Relaxed surfaces of LiO2Al5N4 (P2/m)

Miller indices refer to the conventional cell with roughly a = 5.0 Å, b = 3.1 Å, c = 16.4 Å, beta = 90.8°. A slab's termination, or an adsorbate's site, needn't be the most stable one. Unless it was free, the lattice is the bulk crystal's, which may come from another functional.

A (001) slab (10 Al, 2 Li, 8 N and 4 O atoms), relaxed in r2SCAN:
24
Lattice="3.0843 0 0 0 4.9883 0 0 0 28.375" pbc="T T F"
O 1.542 1.252 7.177
Li 1.542 4.329 7.179
Al 0 1.763 7.893
O 0 3.56 8.012
N 0 1.096 9.673
Al 0 4.194 9.693
Al 1.542 1.69 10.57
N 1.542 3.591 10.583
N 1.542 1.088 12.368
Al 1.542 4.188 12.383
Al 0 1.68 13.243
N 0 3.599 13.253
N 0 1.579 15.122
Al 0 3.498 15.132
Al 1.542 0.99 15.992
N 1.542 4.09 16.007
N 1.542 1.587 17.792
Al 1.542 3.488 17.805
Al 0 0.984 18.682
N 0 4.082 18.702
O 0 1.618 20.363
Al 0 3.415 20.483
Li 1.542 0.85 21.196
O 1.542 3.926 21.198

A (011) slab (40 Al, 8 Li, 32 N and 16 O atoms), relaxed in r2SCAN:
96
Lattice="4.9883 0 0 -0.1898 16.4359 0 0 0 25.5057" pbc="T T F"
O 3.362 2.546 6.919
N 3.93 10.689 6.983
Al 0.702 10.811 7.194
Al 1.697 2.521 7.31
N 0.902 4.105 7.37
N 1.439 12.424 7.377
Al 4.138 3.958 7.539
Al 3.206 12.246 7.52
N 3.384 7.615 8.024
Al 1.598 7.673 8.217
Al 3.374 9.458 8.225
Li 0.682 15.832 8.202
Li 4.033 1.114 8.341
N 1.377 9.483 8.288
O 3.85 15.798 8.251
O 1.15 1.33 8.422
Al 1.505 4.731 9.025
N 3.402 4.708 9.03
Al 0.809 13.013 9.021
N 3.908 12.975 9.068
Al 3.985 6.505 9.33
N 0.884 6.462 9.379
O 1.465 14.597 9.427
Al 3.249 14.732 9.418
O 3.374 1.947 10.048
Al 0.794 10.03 10.031
N 3.894 10.01 10.004
Al 1.6 1.795 10.1
N 0.921 3.545 10.391
Al 4.017 3.548 10.432
N 1.394 11.776 10.384
Al 3.296 11.776 10.388
Al 1.493 7.006 11.09
N 3.41 7 11.062
O 3.719 15.128 11.125
Li 0.751 15.248 11.099
Li 4.047 0.597 11.374
O 1.093 0.747 11.418
N 1.388 8.855 11.368
Al 3.315 8.863 11.356
Al 1.511 4.116 12.096
N 3.407 4.128 12.094
Al 0.791 12.349 12.068
N 3.888 12.343 12.088
N 0.901 5.874 12.443
Al 3.999 5.884 12.44
O 1.429 13.961 12.438
Al 3.208 14.076 12.433
Al 1.59 1.202 13.073
O 3.369 1.317 13.068
Al 0.8 9.395 13.066
N 3.898 9.404 13.063
N 0.911 2.935 13.418
Al 4.008 2.929 13.438
N 1.391 11.151 13.411
Al 3.288 11.163 13.41
Al 1.483 6.416 14.15
N 3.41 6.423 14.138
O 3.706 14.531 14.088
Li 0.751 14.682 14.132
Li 4.047 0.031 14.407
O 1.079 0.151 14.38
N 1.388 8.278 14.443
Al 3.305 8.272 14.415
Al 1.503 3.502 15.117
N 3.405 3.503 15.122
Al 0.781 11.73 15.074
N 3.878 11.734 15.115
Al 3.198 13.484 15.406
Al 4.004 5.248 15.475
N 0.904 5.268 15.502
O 1.425 13.331 15.458
Al 1.549 0.547 16.088
O 3.334 0.681 16.078
N 3.915 8.816 16.127
Al 0.814 8.774 16.175
N 0.89 2.303 16.437
Al 3.99 2.265 16.485
Al 3.293 10.547 16.481
N 1.397 10.57 16.476
O 3.648 13.948 17.083
N 3.422 5.796 17.218
Li 0.766 14.165 17.164
Al 1.424 5.82 17.281
Al 3.2 7.605 17.289
O 0.758 15.917 17.255
Li 3.927 15.882 17.303
N 1.415 7.663 17.481
Al 1.593 3.032 17.985
Al 0.66 11.321 17.967
N 3.359 2.854 18.129
N 3.896 11.173 18.136
Al 3.101 12.757 18.195
Al 4.097 4.468 18.311
N 0.869 4.59 18.523
O 1.436 12.732 18.586

A (10-1) slab (30 Al, 6 Li, 24 N and 12 O atoms), relaxed in r2SCAN:
72
Lattice="3.0843 0 0 0 16.842 0 0 0 29.2617" pbc="T T F"
O 0 2.685 7.204
Al 0 4.298 7.601
N 1.542 5.251 7.915
Al 1.542 7.033 8.302
N 0 7.837 8.698
Al 0 1.898 8.755
Li 1.542 14.41 9.049
O 1.542 1.178 9.159
N 1.542 10.567 9.152
Al 0 9.703 9.319
N 0 13.258 9.824
N 0 3.625 9.887
Al 1.542 4.627 9.858
Al 1.542 12.155 10.048
Al 0 7.321 10.629
N 1.542 6.267 10.746
O 1.542 15.462 10.785
Li 1.542 0.492 10.935
Al 0 14.621 11.081
N 0 9.007 11.239
Al 0 3.062 11.752
O 0 1.32 11.885
Al 1.542 9.763 11.939
N 1.542 11.621 11.965
N 1.542 3.838 12.511
Al 1.542 5.716 12.614
Al 0 12.278 12.774
O 0 14.05 12.753
N 0 6.412 13.373
Al 0 0.712 13.565
Li 1.542 14.796 13.559
N 1.542 9.19 13.802
O 1.542 16.702 13.821
Al 0 8.189 14.023
Al 1.542 3.264 14.382
N 0 2.255 14.646
N 0 11.745 14.616
Al 1.542 10.735 14.88
Al 0 5.811 15.238
O 1.542 14.14 15.441
N 1.542 4.809 15.46
Al 0 13.288 15.697
Li 1.542 16.045 15.703
N 0 7.588 15.889
Al 0 1.722 16.488
O 0 16.792 16.509
Al 1.542 8.283 16.648
N 1.542 10.162 16.751
N 1.542 2.378 17.297
Al 1.542 4.237 17.323
O 0 12.679 17.377
Al 0 10.938 17.51
N 0 4.993 18.023
Al 0 16.22 18.181
Li 1.542 13.508 18.327
N 1.542 7.733 18.515
O 1.542 15.379 18.477
Al 0 6.679 18.633
Al 1.542 1.844 19.214
N 0 0.742 19.437
Al 1.542 9.373 19.404
N 0 10.374 19.374
Al 0 4.296 19.942
N 1.542 3.432 20.11
O 1.542 12.821 20.103
Li 1.542 16.432 20.212
Al 0 12.101 20.507
N 0 6.162 20.564
Al 1.542 6.966 20.96
N 1.542 8.749 21.347
Al 0 9.701 21.661
O 0 11.315 22.058

A (100) slab (30 Al, 6 Li, 24 N and 12 O atoms), relaxed in r2SCAN:
72
Lattice="3.0843 0 0 0 16.1451 0 0 0 27.1902" pbc="T T F"
N 1.542 9.823 6.907
Li 1.542 0.879 6.961
N 1.542 4.386 6.962
O 1.542 15.117 7.018
Al 1.542 6.142 7.081
Al 1.542 11.577 7.052
N 0 7.085 7.399
Al 0 9.017 7.431
N 0 12.517 7.369
Al 0 3.593 7.513
Al 0 14.43 7.523
O 0 1.773 7.556
Al 0 12.548 9.343
O 0 14.318 9.335
Al 0 1.733 9.355
Al 0 7.138 9.364
N 0 9.001 9.41
N 0 3.594 9.495
O 1.542 1.029 9.929
N 1.542 6.317 9.998
Al 1.542 9.794 10.049
N 1.542 11.724 9.953
Al 1.542 4.388 10.112
Li 1.542 15.209 10.083
Li 1.542 0.979 11.942
Al 1.542 6.338 11.926
Al 1.542 11.726 11.885
N 1.542 4.443 12.038
N 1.542 9.828 11.972
O 1.542 15.105 12.103
N 0 12.521 12.542
N 0 7.137 12.603
O 0 1.86 12.712
Al 0 3.665 12.715
Al 0 9.05 12.668
Al 0 14.42 12.684
Al 0 1.784 14.506
Al 0 7.154 14.522
Al 0 12.538 14.475
O 0 14.344 14.478
N 0 3.682 14.648
N 0 9.066 14.587
O 1.542 1.098 15.087
N 1.542 6.375 15.218
N 1.542 11.76 15.152
Li 1.542 15.225 15.248
Al 1.542 4.477 15.306
Al 1.542 9.865 15.264
Li 1.542 0.994 17.107
Al 1.542 6.41 17.141
Al 1.542 11.816 17.078
N 1.542 4.479 17.238
N 1.542 9.886 17.192
O 1.542 15.175 17.262
N 0 12.609 17.696
Al 0 3.656 17.847
N 0 7.203 17.78
Al 0 9.065 17.826
Al 0 14.471 17.835
O 0 1.885 17.855
O 0 14.431 19.635
Al 0 1.774 19.668
Al 0 12.61 19.677
N 0 3.687 19.821
Al 0 7.187 19.759
N 0 9.118 19.791
Al 1.542 4.627 20.139
Al 1.542 10.061 20.109
O 1.542 1.086 20.172
N 1.542 11.818 20.228
Li 1.542 15.325 20.229
N 1.542 6.381 20.283

A (100) slab (50 Al, 10 Li, 40 N and 20 O atoms), relaxed in r2SCAN:
120
Lattice="3.0843 0 0 0 16.1451 0 0 0 37.1661" pbc="T T F"
Li 1.542 0.821 7.238
N 1.542 9.935 7.314
Al 1.542 6.318 7.519
N 0 12.666 7.472
O 1.542 15.269 7.565
N 0 7.158 7.702
Al 0 9.212 7.743
Al 1.542 11.76 7.705
N 1.542 4.487 7.794
O 0 1.839 7.879
Al 0 3.552 7.894
Al 0 14.39 7.904
Al 0 1.584 9.674
Al 0 7.281 9.684
N 0 9.042 9.768
N 1.542 11.722 9.782
O 0 14.391 9.756
Al 1.542 4.53 9.856
N 0 3.52 10.097
Al 0 12.642 10.145
O 1.542 1.028 10.229
N 1.542 6.314 10.176
Al 1.542 9.977 10.235
Li 1.542 15.165 10.348
Al 0 3.558 12.115
Al 1.542 6.365 12.101
Li 1.542 0.879 12.214
N 1.542 9.931 12.17
N 0 12.665 12.152
O 1.542 15.2 12.391
N 1.542 4.504 12.555
N 0 7.187 12.637
O 0 1.933 12.739
Al 0 9.109 12.718
Al 1.542 11.765 12.652
Al 0 14.385 12.798
Al 0 1.826 14.537
Al 1.542 4.522 14.546
Al 0 7.214 14.564
N 1.542 11.735 14.612
O 0 14.314 14.6
N 0 9.057 14.656
O 1.542 1.09 15.015
N 0 3.621 15.102
N 1.542 6.303 15.104
Al 1.542 9.962 15.193
Al 0 12.633 15.171
Li 1.542 15.267 15.187
Al 0 3.649 17.028
Al 1.542 6.346 17.011
Li 1.542 0.976 17.066
N 1.542 9.973 17.097
N 0 12.668 17.087
O 1.542 15.208 17.252
N 1.542 4.552 17.586
N 0 7.224 17.569
O 0 1.99 17.654
Al 0 9.103 17.665
Al 1.542 11.772 17.661
Al 0 14.431 17.717
Al 0 1.89 19.449
Al 1.542 4.549 19.505
Al 0 7.218 19.501
O 0 14.331 19.512
N 0 9.097 19.597
N 1.542 11.769 19.58
O 1.542 1.113 19.914
N 0 3.653 20.079
N 1.542 6.348 20.069
Al 0 12.672 20.139
Li 1.542 15.345 20.1
Al 1.542 9.975 20.155
Li 1.542 1.054 21.979
Al 0 3.688 21.996
Al 1.542 6.359 21.973
N 1.542 10.018 22.062
N 0 12.7 22.064
O 1.542 15.231 22.151
N 0 7.264 22.51
O 0 2.007 22.566
N 1.542 4.586 22.554
Al 0 9.107 22.602
Al 1.542 11.799 22.62
Al 0 14.495 22.629
Al 0 1.936 24.368
Al 0 7.212 24.448
O 0 14.388 24.427
Al 1.542 4.556 24.514
N 0 9.134 24.529
N 1.542 11.817 24.611
O 1.542 1.121 24.775
N 0 3.656 25.014
N 1.542 6.389 24.996
Li 1.542 15.442 24.952
Al 1.542 9.956 25.065
Al 0 12.763 25.051
Li 1.542 1.156 26.819
Al 1.542 6.344 26.932
O 1.542 15.293 26.937
Al 0 3.679 27.022
N 1.542 10.007 26.99
N 0 12.801 27.069
Al 1.542 11.791 27.31
O 0 1.93 27.41
N 1.542 4.599 27.384
N 0 7.279 27.398
Al 0 9.04 27.482
Al 0 14.737 27.492
Al 0 1.931 29.262
Al 0 12.769 29.272
O 0 14.482 29.287
Al 0 7.109 29.423
N 1.542 11.834 29.372
Al 1.542 4.561 29.461
N 0 9.163 29.464
O 1.542 1.052 29.601
Al 1.542 10.003 29.648
N 0 3.655 29.694
N 1.542 6.386 29.852
Li 1.542 15.5 29.928

A (013) slab (40 Al, 8 Li, 32 N and 16 O atoms), relaxed in r2SCAN:
96
Lattice="4.9883 0 0 -0.1898 18.6076 0 0 0 23.1067" pbc="T T F"
N 3.413 6.143 7.138
N 3.395 9.245 7.077
N 3.91 12.442 7.058
N 3.916 15.561 7.114
O 3.401 3.165 7.204
Li 0.638 18.563 7.203
O 3.822 18.559 7.235
Al 1.665 6.137 7.339
Al 1.619 9.221 7.253
Al 0.671 12.447 7.266
Al 0.666 15.572 7.33
Al 1.748 3.021 7.523
Al 3.317 14.007 7.825
N 0.891 7.69 7.949
Al 3.981 7.726 7.881
N 1.378 10.9 7.929
Al 3.366 10.917 7.857
N 1.415 13.986 7.912
O 1.47 16.992 7.864
Al 3.27 17.104 7.894
Li 4.06 1.499 8.049
N 0.925 4.58 7.994
Al 4.022 4.639 7.958
O 1.109 1.61 8.216
N 3.419 7.708 9.741
Al 0.781 10.867 9.734
N 3.891 10.871 9.714
Al 0.772 13.987 9.745
N 3.881 13.986 9.712
O 3.701 16.97 9.693
N 3.423 4.623 9.793
Al 1.503 7.705 9.778
Li 0.746 17.091 9.756
Al 1.603 1.501 9.931
O 3.366 1.665 9.929
Al 1.531 4.619 9.873
O 1.427 15.418 10.535
N 1.385 9.35 10.647
Al 3.32 9.36 10.62
N 1.385 12.419 10.593
Al 3.288 12.446 10.565
Al 3.215 15.532 10.56
N 0.922 3.082 10.727
Al 4.018 3.092 10.727
N 0.905 6.188 10.679
Al 3.996 6.201 10.668
Li 3.844 18.585 10.697
O 1.086 0.091 10.827
O 3.712 15.449 12.28
Al 0.803 9.339 12.439
N 3.894 9.352 12.428
Al 0.78 12.448 12.379
N 3.876 12.458 12.38
Li 0.765 15.563 12.41
Al 1.584 0.008 12.547
Al 1.511 3.094 12.542
N 3.413 3.121 12.514
Al 1.479 6.18 12.486
N 3.414 6.19 12.46
O 3.371 0.122 12.572
Al 3.268 10.921 13.233
O 1.433 13.876 13.177
Al 3.195 14.039 13.176
Al 3.296 7.835 13.328
N 1.376 10.917 13.313
N 0.918 1.554 13.394
Al 4.026 1.553 13.362
N 0.908 4.669 13.393
Al 4.018 4.673 13.373
N 1.379 7.832 13.365
Li 3.862 17.056 13.351
O 0.908 17.178 13.413
O 3.69 13.93 14.891
Al 0.777 10.902 15.149
N 3.873 10.96 15.113
Li 0.738 14.042 15.057
N 3.383 1.554 15.195
Al 1.433 4.623 15.25
N 3.421 4.641 15.178
Al 0.817 7.814 15.226
N 3.908 7.85 15.158
Al 1.338 17.044 15.213
O 3.139 17.156 15.243
Al 1.481 1.533 15.281
Al 3.05 12.519 15.584
Al 4.127 3.093 15.841
Al 3.134 9.403 15.768
Al 3.943 18.576 15.776
Al 3.18 6.319 15.853
O 1.397 12.375 15.903
O 0.787 15.589 15.871
Li 3.971 15.584 15.904
N 0.888 3.098 16.049
N 1.403 6.295 16.03
N 1.385 9.397 15.969
N 0.693 18.586 15.993

A (012) slab (40 Al, 8 Li, 32 N and 16 O atoms), relaxed in r2SCAN with the first 36 atoms held:
96
Lattice="4.9883 0 0 -0.1898 17.2823 0 0 0 25.7411" pbc="T T F"
Al 0.797 13.95 10.88
N 3.893 13.965 10.885
Li 4.039 1.405 11.039
O 1.091 1.508 11.078
Al 0.801 10.879 11.357
N 3.899 10.894 11.363
O 1.436 15.504 11.474
Al 3.217 15.609 11.514
Al 1.491 7.758 11.816
N 3.41 7.769 11.82
N 1.396 12.558 11.999
Al 3.295 12.57 12.003
Al 1.503 4.712 12.303
N 3.403 4.724 12.307
N 1.388 9.513 12.486
Al 3.308 9.524 12.49
Al 1.581 1.673 12.792
O 3.362 1.778 12.832
N 0.9 6.388 12.943
Al 3.998 6.404 12.949
O 3.707 15.775 13.228
Li 0.76 15.878 13.267
N 0.905 3.317 13.42
Al 4.002 3.332 13.426
Al 0.797 12.849 13.761
N 3.893 12.864 13.767
Li 4.039 0.304 13.92
O 1.091 0.407 13.959
Al 0.801 9.778 14.238
N 3.899 9.793 14.244
O 1.436 14.404 14.355
Al 3.217 14.508 14.395
Al 1.491 6.657 14.697
N 3.41 6.668 14.701
N 1.396 11.458 14.88
Al 3.295 11.469 14.884
O 3.362 4.113 6.947
Al 1.699 4.006 7.329
Li 0.861 0.802 7.627
O 4.045 0.78 7.703
N 0.904 5.558 7.666
Al 4.14 5.389 7.804
Li 4.032 2.459 8.118
N 3.935 15.104 8.059
O 1.157 2.643 8.22
Al 0.685 15.156 8.257
N 3.924 12.03 8.483
O 1.49 16.641 8.557
Al 3.29 16.744 8.601
Al 0.684 12.069 8.674
N 3.394 8.885 8.941
Al 3.338 13.692 9.022
Al 1.612 8.894 9.12
N 1.434 13.682 9.082
Al 1.506 5.863 9.406
N 3.403 5.851 9.412
Al 3.373 10.655 9.513
N 1.392 10.649 9.57
O 3.369 2.945 9.939
Al 1.6 2.771 9.953
Al 3.986 7.563 10.027
N 0.884 7.511 10.053
O 3.7 16.886 10.402
Li 0.745 17.004 10.402
N 0.917 4.452 10.533
Al 4.017 4.453 10.574
Al 1.506 3.6 15.187
N 3.409 3.61 15.187
Al 3.298 8.409 15.347
N 1.383 8.417 15.373
Al 1.569 0.515 15.687
O 3.354 0.656 15.688
N 0.912 5.288 15.841
Al 4.012 5.269 15.823
O 3.709 14.677 16.098
Li 0.766 14.858 16.205
N 0.902 2.202 16.295
Al 4.002 2.16 16.328
Al 0.805 11.706 16.713
N 3.895 11.764 16.713
O 0.8 16.563 16.691
Li 3.967 16.552 16.707
Al 3.079 13.374 16.986
Al 0.831 8.651 17.215
N 3.92 8.68 17.156
O 1.415 13.278 17.266
N 3.433 5.502 17.63
Al 3.153 10.294 17.561
Al 1.426 5.511 17.691
N 1.403 10.329 17.736
Al 1.604 2.65 17.942
N 3.371 2.455 18.05
Al 3.194 7.253 18.057
N 1.415 7.271 18.239
Al 4.108 4.013 18.496
N 0.879 4.098 18.724

A (101) slab (30 Al, 6 Li, 24 N and 12 O atoms), relaxed in r2SCAN with the first 28 atoms held:
72
Lattice="3.0843 0 0 0 16.954 0 0 0 27.8347" pbc="T T F"
N 0 7.279 11.252
Li 1.542 15.793 11.305
Al 0 3.698 11.78
N 1.542 12.215 11.784
N 1.542 4.739 12.075
Al 0 13.256 12.08
Li 1.542 1.161 12.555
N 0 9.675 12.607
O 0 2.309 12.897
Al 1.542 10.685 12.9
Al 0 7.854 13.084
O 1.542 16.312 13.282
Al 1.542 5.307 13.887
N 1.542 7.2 13.914
N 0 13.849 13.877
Al 0 15.732 13.983
Al 0 2.746 14.627
N 0 4.628 14.733
N 1.542 11.278 14.695
Al 1.542 13.171 14.722
O 1.542 2.166 15.328
Al 0 10.623 15.526
Al 1.542 7.793 15.709
O 0 16.169 15.713
N 0 8.803 16.002
Li 1.542 0.363 16.055
Al 0 5.222 16.53
N 1.542 13.739 16.534
N 1.542 10.778 7.116
Al 0 2.351 7.406
N 1.542 3.185 7.372
Al 0 11.507 7.525
N 0 8.188 7.975
Al 1.542 9.149 8.038
Li 1.542 16.633 8.082
O 0 0.767 8.191
Al 0 6.577 8.626
O 1.542 14.898 8.644
Al 1.542 3.856 9.112
N 1.542 5.72 9.175
N 0 12.407 9.159
Al 0 14.269 9.268
Al 0 1.25 9.941
N 0 3.133 9.959
N 1.542 9.797 9.95
Al 1.542 11.663 9.967
O 1.542 0.663 10.602
Al 0 9.122 10.717
Al 1.542 6.273 11.025
O 0 14.675 11.017
N 1.542 6.286 16.761
Al 0 14.807 16.783
Li 1.542 2.7 17.422
N 0 11.192 17.466
O 0 3.801 17.573
Al 1.542 12.2 17.581
Al 0 9.245 17.825
O 1.542 0.706 17.929
N 0 15.287 18.621
Al 1.542 6.666 18.679
N 1.542 8.685 18.666
Al 0 0.358 18.787
Al 1.542 14.624 19.226
Al 0 4.208 19.388
N 0 6.076 19.372
N 1.542 12.782 19.521
O 1.542 3.506 19.918
Al 0 11.864 19.95
Al 1.542 9.417 20.322
O 0 0.697 20.428
Li 1.542 1.704 20.73
N 0 10.264 20.732

A (11-3) slab (50 Al, 10 Li, 40 N and 20 O atoms), relaxed in r2SCAN:
120
Lattice="5.8648 0 0 0.8373 17.9165 0 0 0 25.9337" pbc="T T F"
O 5.226 5.272 6.662
Li 5.03 3.445 7.404
Al 0.406 6.44 7.373
Al 3.758 5.946 7.501
Al 5.278 9.344 7.69
Al 4.733 12.422 7.731
Al 3.796 15.612 7.758
N 4.867 7.536 7.856
N 4.188 10.746 7.851
N 2.022 6.639 8.133
N 3.67 13.84 8.129
O 3.268 4.311 8.157
N 2.715 16.912 8.223
N 1.043 9.712 8.279
N 6.337 12.943 8.487
Li 2.337 2.463 8.552
O 0.448 2.841 8.603
N 5.406 16.085 8.596
O 3.898 1.234 8.815
Al 1.705 8.306 9.205
Al 4.199 17.544 9.188
Al 0.782 11.219 9.307
Al 2.188 13.448 9.26
Al 5.366 14.35 9.283
Al 1.269 16.596 9.292
Al 2.458 5.219 9.442
Al 5.39 1.755 9.61
Al 3.689 10.578 9.668
Li 5.428 4.337 9.798
Al 4.594 7.533 9.773
O 4.001 5.897 10.091
N 3.27 8.782 10.14
N 2.372 11.801 10.187
N 1.76 14.947 10.384
N 0.115 0.129 10.525
O 1.217 5.084 10.644
N 6.227 7.925 10.564
N 5.303 10.978 10.637
O 4.987 2.943 10.897
N 4.781 14.154 11.004
N 3.887 17.179 11.023
O 2.227 2.126 11.241
Al 3.399 15.386 11.392
Al 1.698 0.476 11.523
Li 0.875 3.375 11.61
Al 5.86 9.482 11.642
Al 0.876 6.503 11.666
Al 4.972 12.438 11.775
Al 6.449 14.61 11.856
Al 5.524 17.608 11.872
Al 3.722 2.605 12.019
Al 2.917 8.68 12.016
Li 3.745 5.689 12.089
Al 2.055 11.691 12.057
O 2.397 7.02 12.394
N 1.606 9.921 12.529
N 0.762 12.91 12.675
O 5.492 6.217 12.879
N 4.523 9.088 12.892
N 6.067 16.101 12.912
N 4.338 1.151 13.041
N 3.632 12.055 13.022
O 3.369 4.023 13.054
N 3.071 15.246 13.258
N 1.39 0.318 13.405
O 0.599 3.22 13.54
Li 5.117 4.55 13.845
Al 0.079 1.559 13.917
Al 5.139 7.634 13.915
Al 1.778 16.465 13.877
Al 4.174 10.548 14.062
Al 3.25 13.545 14.078
Al 4.726 15.718 14.159
Al 3.001 0.758 14.292
Al 2.121 3.737 14.268
Li 2.121 6.864 14.324
Al 1.298 9.763 14.411
Al 6.299 12.77 14.542
O 0.77 8.113 14.692
N 5.811 10.977 14.911
N 4.917 14.002 14.93
O 3.874 7.297 15.036
O 1.779 5.155 15.29
N 4.396 17.177 15.297
N 2.634 2.314 15.37
N 2.881 10.11 15.409
N 2.074 13.209 15.549
N 1.461 16.355 15.747
N 5.591 1.457 15.793
O 4.86 4.342 15.843
Li 3.433 5.902 16.136
Al 4.267 2.706 16.161
Al 3.471 8.485 16.324
Al 6.009 17.578 16.265
Al 0.538 5.02 16.491
Al 2.564 11.56 16.642
Al 3.052 16.936 16.627
Al 1.291 1.934 16.729
Al 5.499 10.612 16.746
Al 4.332 13.806 16.651
Al 1.646 14.707 16.674
O 4.963 9.005 17.118
O 2.548 7.398 17.33
N 4.292 12.07 17.337
Li 0.659 7.777 17.382
N 3.362 15.213 17.446
N 1.953 0.527 17.655
N 1.118 11.244 17.71
N 0.975 3.6 17.8
O 5.593 5.928 17.776
N 6.028 14.316 17.805
N 3.994 2.704 18.078
N 5.51 17.409 18.083
Al 3.583 0.895 18.244
Al 5.902 12.544 18.176
Al 4.965 15.734 18.202
Al 5.103 4.293 18.433
Li 3.831 6.794 18.529
Al 2.59 3.799 18.56
O 3.635 4.967 19.271

A (213) slab (60 Al, 12 Li, 48 N and 24 O atoms), relaxed in r2SCAN:
144
Lattice="7.9331 0 0 -0.8577 17.2109 0 0 0 26.0427" pbc="T T F"
N 0.97 7.797 7.623
Al 2.432 8.79 7.68
N 0.023 4.954 7.782
Al 1.389 6.076 7.793
N 2.527 10.525 7.94
Al 5.188 14.767 7.874
Li 7.387 0.496 7.976
O 6.765 2.233 8.013
Al 0.218 3.231 8.026
N 3.857 13.651 7.986
O 5.203 16.441 8.191
N 3.802 8.193 8.813
N 2.789 5.659 8.929
Al 1.24 11.193 8.932
O 1.547 2.809 9.015
Al 4.704 6.338 8.993
Li 3.568 17.139 9.007
Al 0.004 8.238 9.146
Al 2.545 14.096 9.082
Al 3.85 10.125 9.213
N 6.363 14.179 9.204
N 5.297 11.142 9.265
Al 5.766 2.662 9.435
Al 7.113 5.375 9.384
Al 4.934 12.862 9.354
O -0.389 17.05 9.418
N 6.453 7.126 9.474
N 5.451 4.549 9.56
N 1.327 12.871 9.735
Al 6.243 16.012 9.726
O 4.412 1.61 9.817
N 0.092 10.032 9.763
O 2.618 15.658 9.873
Al 1.997 4.25 9.955
Al 2.763 7.221 10.018
Li 0.738 1.467 10.16
Al 6.46 10.685 10.528
Al -0.294 13.56 10.453
Li 0.974 16.488 10.566
N 1.213 7.768 10.723
O 6.944 2.314 10.766
N 0.363 4.91 10.781
N 2.839 10.493 10.944
N 3.998 13.423 10.982
O 5.162 16.214 11.111
Al 4.641 4.753 11.249
N 4.154 6.628 11.248
Al 5.77 7.61 11.154
Al 1.243 9.543 11.21
Al 2.5 12.329 11.235
Al 3.494 1.915 11.286
Al 3.681 15.271 11.282
N 3.086 3.748 11.406
O 0.114 14.944 11.522
O 2.02 0.987 11.648
N 6.845 12.248 11.572
N 5.688 9.387 11.681
Li 6.183 0.837 11.772
Al 7.395 3.635 11.826
Al 0.565 6.444 11.833
Al 4.062 10.028 12.324
Al 5.249 12.896 12.346
Li 6.505 15.763 12.538
N 6.93 7.107 12.597
O 4.608 1.582 12.652
N 5.82 4.307 12.659
O 2.712 15.508 12.744
N 1.641 12.759 12.832
Al 3.359 6.948 12.945
N 0.475 9.91 12.871
Al 1.191 14.592 12.909
Al 2.217 4.108 13.039
Al 0.062 11.758 13.003
Al 1.087 1.274 13.134
Al 6.853 8.919 13.097
N 0.638 3.108 13.21
N 1.804 5.957 13.172
O 7.5 0.358 13.299
N 3.282 8.76 13.446
N 4.392 11.56 13.383
O 5.604 14.284 13.39
Li 3.707 0.103 13.505
Al 4.963 2.97 13.697
Al 6.15 5.838 13.719
Al 1.714 9.422 14.21
Al 2.817 12.232 14.216
Li 4.029 15.03 14.271
N 4.524 6.479 14.361
O 0.259 14.88 14.395
O 2.165 0.922 14.52
N 3.367 3.619 14.471
N 7.126 12.118 14.637
Al 6.531 0.595 14.76
Al 7.712 3.537 14.808
Al 1.036 6.324 14.833
N 6.058 9.239 14.795
Al 5.571 11.113 14.794
Al 6.718 13.951 14.756
Al 4.442 8.257 14.889
O 4.193 16.863 14.932
N 6.214 2.443 15.061
N 7.373 5.374 15.099
N 1.065 8.099 15.32
N 1.916 10.956 15.262
O 3.268 13.553 15.277
Al 3.752 5.182 15.515
Li 0.447 16.59 15.477
Al 2.573 2.307 15.589
Li 1.541 14.399 15.883
Al 7.449 8.646 16.024
Al 0.282 11.616 16.088
O 7.594 0.209 16.17
O 5.8 14.257 16.226
N 0.952 2.996 16.308
N 2.187 5.835 16.28
Al 3.111 17.066 16.317
N 4.761 11.317 16.483
N 3.759 8.74 16.569
Al 4.446 13.205 16.607
O 1.81 16.028 16.624
Al 5.277 3.004 16.688
Al 3.099 10.492 16.659
N 3.849 1.687 16.839
N 4.915 4.724 16.777
Al 6.362 5.742 16.83
Al 2.275 7.629 16.896
Al 7.666 1.771 16.961
Al 5.508 9.529 17.05
O 0.732 13.058 17.028
Li 5.786 15.939 17.036
Al 1.039 4.673 17.11
N 7.423 10.207 17.114
N 6.41 7.673 17.23
O 4.152 16.637 17.851
Al 2.061 12.635 18.017
O 3.447 13.634 18.03
N 6.355 2.216 18.057
N -0.249 5.341 18.102
Li 2.825 15.37 18.067
Al 5.024 1.099 18.169
Al 0.89 9.791 18.25
N 2.256 10.912 18.261
Al -0.153 7.077 18.363
N 1.309 8.07 18.42
